Relaxed surfaces of MgS7Ti4 (P-3m1)

Miller indices refer to the conventional cell with roughly a = 3.5 Å, c = 20.1 Å. A slab's termination, or an adsorbate's site, needn't be the most stable one. Unless it was free, the lattice is the bulk crystal's, which may come from another functional.

A (0001) slab (2 Mg, 14 S and 8 Ti atoms), relaxed in r2SCAN+rVV10 with the first 16 atoms held:
24
Lattice="3.4979 0 0 -1.7489 3.0293 0 0 0 52.5962" pbc="T T F"
S 0 2.02 13.338
Ti 1.749 1.01 14.974
S 0 0 16.247
S 0 2.02 19.198
Ti 1.749 1.01 20.52
S 0 0 22.01
Ti 0 2.02 23.501
S 1.749 1.01 24.823
S 0 0 27.774
Ti 0 2.02 29.047
S 1.749 1.01 30.683
Mg 0 0 32.222
S 0 2.02 33.761
Ti 1.749 1.01 35.397
S 0 0 36.671
S 0 2.02 39.622
S 0 0 7.349
Ti 0 2.02 8.621
S 1.749 1.01 10.26
Mg 0 0 11.798
Ti 1.749 1.01 40.945
S 0 0 42.436
Ti 0 2.02 43.929
S 1.749 1.01 45.25
